Relaxed point defects in AlGaSb2 (I-42d)

Each is one defect in a periodic cell, named by the atoms that it adds and removes. Nearby atoms may have rearranged, and its site needn't be the most stable one. Unless it was free, the lattice is the bulk crystal's, which may come from another functional.

One interstitial H atom (Al12Ga12HSb24, charge +1), loosely relaxed in r2SCAN:
49
Lattice="3.082 -9.2461 -6.1379 3.082 9.2461 -6.1379 9.2461 -3.082 6.1379" pbc="T T T"
Al 6.169 -3.067 -9.241
Ga 9.292 -0.091 -9.11
Al 6.102 3.142 -9.14
Sb 4.584 -4.598 -7.72
Sb 7.693 -1.578 -7.622
Sb 4.601 1.515 -7.647
Ga 6.44 -5.89 -6.41
Al 3.08 -3.06 -6.129
Al 9.287 -3.086 -6.115
Ga 6.167 0.001 -6.133
Ga 12.331 0.002 -6.13
H 5.507 -7.017 -5.382
Sb 13.819 -4.639 -4.607
Sb 4.631 -1.525 -4.599
Sb 10.814 -1.529 -4.588
Sb 7.709 1.538 -4.621
Sb 4.641 4.625 -4.611
Sb 7.729 -4.582 -4.544
Sb 4.425 -7.935 -4.369
Al 9.263 -6.191 -3.066
Ga 12.318 -3.086 -3.065
Ga 6.143 -3.049 -3.057
Al 3.058 0.009 -3.09
Al 9.246 0.004 -3.069
Ga 6.209 3.102 -3.113
Sb 4.679 1.537 -1.602
Sb 10.773 -10.76 -1.538
Sb 7.712 -7.715 -1.52
Sb 4.636 -4.596 -1.519
Sb 10.777 -4.61 -1.531
Sb 1.547 -1.558 -1.544
Sb 7.703 -1.545 -1.528
Sb 10.794 1.558 -1.543
Sb 7.714 4.612 -1.535
Al 12.258 6.101 -0.058
Al 6.175 -6.159 0.002
Ga 3.078 -3.078 -0.004
Ga 9.236 -3.086 -0.008
Al 6.169 0.004 0.008
Al 12.317 0.008 0.002
Ga 9.241 3.062 -0.019
Sb 10.772 -7.692 1.526
Sb 7.719 -4.615 1.536
Sb 4.606 -1.541 1.525
Sb 10.763 -1.541 1.519
Sb 7.723 1.536 1.533
Ga 9.239 -0.026 3.046
Ga 9.243 -6.158 3.058
Al 6.163 -3.078 3.059

One interstitial H atom (Al12Ga12HSb24, charge -1), loosely relaxed in r2SCAN:
49
Lattice="3.082 -9.2461 -6.1379 3.082 9.2461 -6.1379 9.2461 -3.082 6.1379" pbc="T T T"
Al 5.946 -3.456 -9.566
Ga 9.178 -0.081 -9.171
Al 6.101 3.032 -9.151
Sb 7.516 -1.65 -7.813
Sb 4.585 -4.688 -7.629
Sb 4.459 1.687 -7.511
Ga 6.126 0.021 -6.26
Al 9.168 -3.014 -6.212
Al 3.091 -9.244 -6.132
Ga 6.16 -6.178 -6.106
Al 3.083 -3.082 -6.122
Ga 12.302 -0.009 -6.118
Sb 4.626 -7.715 -4.565
Sb 7.729 -4.628 -4.624
Sb 13.84 -4.577 -4.6
Sb 10.79 -1.58 -4.602
Sb 4.659 -1.527 -4.62
Sb 7.723 1.474 -4.644
Sb 4.916 4.613 -4.616
Al 9.255 -6.186 -3.074
Ga 6.2 -3.085 -3.113
Al 3.107 -0.014 -3.064
Al 9.276 -0.015 -3.077
Ga 6.275 3.009 -3.059
Ga 12.382 -3.023 -3.007
Sb 4.664 -4.619 -1.59
Sb 10.736 1.636 -1.556
Sb 10.739 -10.804 -1.504
Sb 7.685 -7.754 -1.549
Sb 10.799 -4.614 -1.539
Sb 1.558 -1.559 -1.526
Sb 7.711 -1.548 -1.535
Sb 4.636 1.564 -1.53
Sb 7.671 4.653 -1.542
Ga 3.201 -3.044 -0.058
Al 6.173 -6.174 -0.014
Ga 9.263 -3.078 -0.013
Al 6.201 0.036 0.006
Ga 9.224 3.178 -0.011
Al 12.067 0.408 0.387
Sb 10.776 -7.72 1.542
Sb 7.729 -4.621 1.519
Sb 4.646 -1.499 1.531
Sb 7.767 1.56 1.541
H 11.303 1.566 1.54
Sb 10.747 -1.566 1.595
Al 6.158 -3.092 3.046
Ga 9.259 -6.159 3.055
Ga 9.205 -0.049 3.123

One interstitial H atom (Al12Ga12HSb24, atomic moments summing to 0.5 μB), loosely relaxed in r2SCAN:
49
Lattice="3.082 -9.2461 -6.1379 3.082 9.2461 -6.1379 9.2461 -3.082 6.1379" pbc="T T T"
Al 6.177 -3.049 -9.243
Ga 9.282 -0.078 -9.121
Al 6.084 3.124 -9.117
Sb 4.627 -4.587 -7.728
Sb 7.719 -1.584 -7.615
Sb 4.569 1.535 -7.611
Ga 6.338 -6.025 -6.331
Al 3.109 -3.068 -6.153
Ga 6.181 0.009 -6.15
Al 9.284 -3.098 -6.097
H 5.448 -6.994 -5.436
Sb 13.806 -4.654 -4.625
Sb 7.723 -4.61 -4.585
Sb 4.645 -1.523 -4.61
Sb 10.826 -1.527 -4.586
Sb 7.738 1.547 -4.644
Sb 4.647 4.634 -4.613
Sb 4.279 -8.042 -4.233
Al 9.261 -6.175 -3.082
Ga 6.168 -3.068 -3.087
Ga 12.337 -3.081 -3.065
Al 3.092 0.02 -3.085
Al 9.257 0.007 -3.074
Ga 6.233 3.103 -3.135
Sb 4.708 1.567 -1.623
Sb 10.78 -10.748 -1.53
Sb 7.731 -7.717 -1.534
Sb 4.64 -4.59 -1.534
Sb 10.791 -4.613 -1.536
Sb 7.711 -1.553 -1.54
Sb 1.555 -1.534 -1.539
Sb 10.794 1.566 -1.538
Sb 7.716 4.624 -1.545
Ga 9.257 -9.231 0.02
Al 6.195 -6.152 -0.026
Ga 3.085 -3.072 -0.011
Ga 9.249 -3.085 -0.008
Al 6.165 0.006 -0.027
Al 12.288 0.01 0.037
Ga 9.218 3.058 -0.021
Al 12.251 6.107 -0.033
Sb 10.795 -7.682 1.529
Sb 7.722 -4.612 1.538
Sb 4.609 -1.528 1.517
Sb 7.708 1.526 1.52
Sb 10.747 -1.539 1.553
Ga 9.258 -6.149 3.061
Al 6.17 -3.059 3.055
Ga 9.238 0.009 3.069
